Relaxed structures: CdS0.25Se0.75/MgS0.25Te0.75 on CdSe(110)

Each layer is strained to the substrate's lattice, and an alloy is one quasirandom cell.

Bulk CdS0.25Se0.75, strained in its (110) plane (16 Cd, 4 S and 12 Se atoms), relaxed in r2SCAN+rVV10:
32
Lattice="8.6479 0 0 0 12.23 0 0 0 8.4645" pbc="T T T"
S 2.153 4.581 1.075
Se 6.493 4.588 1.074
Cd 4.258 6.048 1.064
Cd 0.064 6.061 1.057
S 2.148 10.725 1.066
Se 6.5 10.742 1.065
Cd 0.063 12.218 1.114
Cd 4.261 12.164 1.063
Cd 2.103 3.036 3.117
S 0.033 1.52 3.165
Se 4.298 1.534 3.166
Cd 6.552 2.954 3.169
Se 0.036 7.677 3.159
Se 4.287 7.675 3.159
Cd 6.485 9.145 3.169
Cd 2.161 9.269 3.176
Cd 0.068 0.003 5.231
Se 2.154 4.576 5.276
Se 6.494 4.577 5.274
Cd 0.005 6.119 5.292
Cd 4.318 6.105 5.286
S 2.147 10.729 5.282
Se 6.5 10.742 5.283
Cd 4.257 12.178 5.285
Se 0.03 1.517 7.413
Se 4.294 1.523 7.414
Cd 6.488 3.011 7.411
Se 0.036 7.679 7.423
Se 4.286 7.676 7.422
Cd 6.489 9.158 7.412
Cd 2.155 9.284 7.405
Cd 2.159 3.094 7.466

Bulk MgS0.25Te0.75, strained in its (110) plane (16 Mg, 4 S and 12 Te atoms), relaxed in r2SCAN+rVV10:
32
Lattice="8.6479 0 0 0 12.23 0 0 0 8.9998" pbc="T T T"
Mg 0.178 6.025 1.127
Mg 4.133 12.093 1.148
S 2.131 4.524 1.159
Te 6.51 4.504 1.168
Mg 4.136 5.983 1.152
S 2.113 10.72 1.161
Te 6.524 10.757 1.162
Mg 0.181 0.022 1.299
Mg 1.984 3.079 3.181
S 0.113 1.455 3.328
Te 4.234 1.488 3.347
Te 0.13 7.678 3.333
Te 4.233 7.672 3.341
Mg 6.684 2.801 3.364
Mg 6.509 9.169 3.381
Mg 2.184 9.523 3.372
Mg 0.229 0.079 5.414
Te 2.111 4.455 5.597
Te 6.488 4.49 5.575
Mg 4.264 6.139 5.621
Mg 0.003 6.189 5.626
S 2.121 10.73 5.581
Te 6.534 10.784 5.61
Mg 4.113 12.15 5.6
Te 0.101 1.392 7.888
Te 4.238 1.437 7.901
Mg 6.514 2.967 7.875
Te 0.11 7.687 7.918
Te 4.205 7.693 7.923
Mg 6.5 9.207 7.899
Mg 2.125 9.582 7.873
Mg 2.144 3.206 8.072

A superlattice of the two layers (32 Cd, 32 Mg, 16 S, 24 Se and 24 Te atoms), relaxed in r2SCAN:
128
Lattice="8.6479 0 0 0 12.23 0 0 0 34.9286" pbc="T T T"
Se 6.488 4.55 1.043
Cd 4.256 6.045 1.043
S 2.144 10.659 0.987
S 2.154 4.549 1.069
Cd 0.061 6.041 1.063
Se 6.497 10.694 1.089
Cd 4.251 12.111 1.103
Cd 0.068 12.166 1.13
Cd 6.547 2.911 3.149
Cd 2.102 2.987 3.113
Cd 2.159 9.215 3.125
S 0.031 1.469 3.181
Se 4.294 1.482 3.202
Se 0.037 7.616 3.192
Se 4.282 7.615 3.182
Cd 6.483 9.078 3.18
Se 2.153 4.512 5.293
Se 6.493 4.512 5.281
Cd 4.316 6.047 5.316
Cd 0.006 6.058 5.329
S 2.145 10.659 5.268
Se 6.498 10.68 5.297
Cd 4.252 12.116 5.317
Cd 0.068 12.177 5.255
Cd 6.487 2.949 7.427
Cd 6.488 9.1 7.432
Cd 2.155 9.233 7.419
Se 0.03 1.449 7.452
Se 4.291 1.457 7.451
Cd 2.158 3.035 7.492
Se 0.037 7.618 7.461
Se 4.283 7.614 7.46
S 2.152 4.51 9.582
Se 6.492 4.521 9.565
Cd 0.065 6.001 9.564
Cd 4.255 5.989 9.577
S 2.147 10.654 9.575
Se 6.5 10.682 9.556
Cd 4.257 12.102 9.571
Cd 0.066 12.16 9.633
Cd 2.102 2.965 11.631
S 0.031 1.443 11.707
Se 4.3 1.463 11.683
Cd 6.553 2.895 11.669
Se 0.034 7.613 11.671
Se 4.291 7.612 11.682
Cd 6.486 9.092 11.662
Cd 2.162 9.208 11.704
Se 2.158 4.527 13.782
Se 6.492 4.506 13.788
Cd 0.001 6.06 13.807
Cd 4.323 6.062 13.827
S 2.151 10.655 13.835
Se 6.5 10.659 13.797
Cd 4.26 12.11 13.806
Cd 0.069 12.163 13.794
Se 4.259 1.463 15.932
Cd 6.497 2.905 15.916
Cd 6.489 9.047 15.925
Se 0.073 1.448 15.992
Cd 2.157 3.084 15.985
Se 0.069 7.604 15.955
Se 4.247 7.598 15.998
Cd 2.146 9.272 16.01
Mg 4.125 6.029 18.04
Mg 0.188 6.076 17.997
Mg 4.122 12.18 17.977
S 2.13 4.577 18.102
Te 6.509 4.58 18.146
Te 6.518 10.832 18.064
Mg 0.195 0.1 18.175
S 2.12 10.792 18.154
Mg 1.992 3.124 20.106
S 0.112 1.504 20.236
Te 4.238 1.522 20.228
Te 0.11 7.732 20.215
Te 4.221 7.73 20.229
Mg 6.679 2.84 20.302
Mg 6.489 9.227 20.276
Mg 2.167 9.569 20.331
Mg 0.226 0.136 22.33
Te 2.142 4.523 22.503
Te 6.503 4.546 22.496
Mg 0.024 6.234 22.508
Mg 4.295 6.206 22.51
S 2.122 10.797 22.513
Te 6.539 10.837 22.506
Mg 4.126 12.199 22.497
Te 0.096 1.465 24.791
Te 4.236 1.496 24.792
Mg 6.504 3.03 24.794
Te 0.099 7.741 24.799
Te 4.209 7.756 24.808
Mg 6.496 9.273 24.792
Mg 2.119 9.622 24.776
Mg 2.145 3.268 24.968
Mg 4.134 6.045 27.024
Mg 0.184 6.085 27.008
Mg 4.135 12.142 27.029
S 2.134 4.585 27.051
Te 6.509 4.575 27.076
S 2.117 10.772 27.05
Te 6.533 10.815 27.062
Mg 0.199 0.077 27.188
Mg 1.993 3.133 29.07
S 0.115 1.518 29.208
Te 4.235 1.537 29.23
Te 0.114 7.726 29.224
Te 4.217 7.728 29.213
Mg 6.678 2.852 29.254
Mg 6.49 9.213 29.274
Mg 2.164 9.565 29.252
Mg 0.213 0.14 31.29
S 2.12 10.803 31.441
Te 2.135 4.512 31.485
Te 6.503 4.53 31.475
Mg 0.012 6.222 31.509
Mg 4.301 6.18 31.473
Te 6.538 10.831 31.503
Mg 4.132 12.2 31.488
Te 0.05 1.495 33.729
Te 4.254 7.769 33.737
Mg 2.132 9.577 33.675
Te 4.276 1.516 33.775
Te 0.055 7.76 33.777
Mg 6.498 3.127 33.853
Mg 6.491 9.358 33.855
Mg 2.149 3.237 33.952
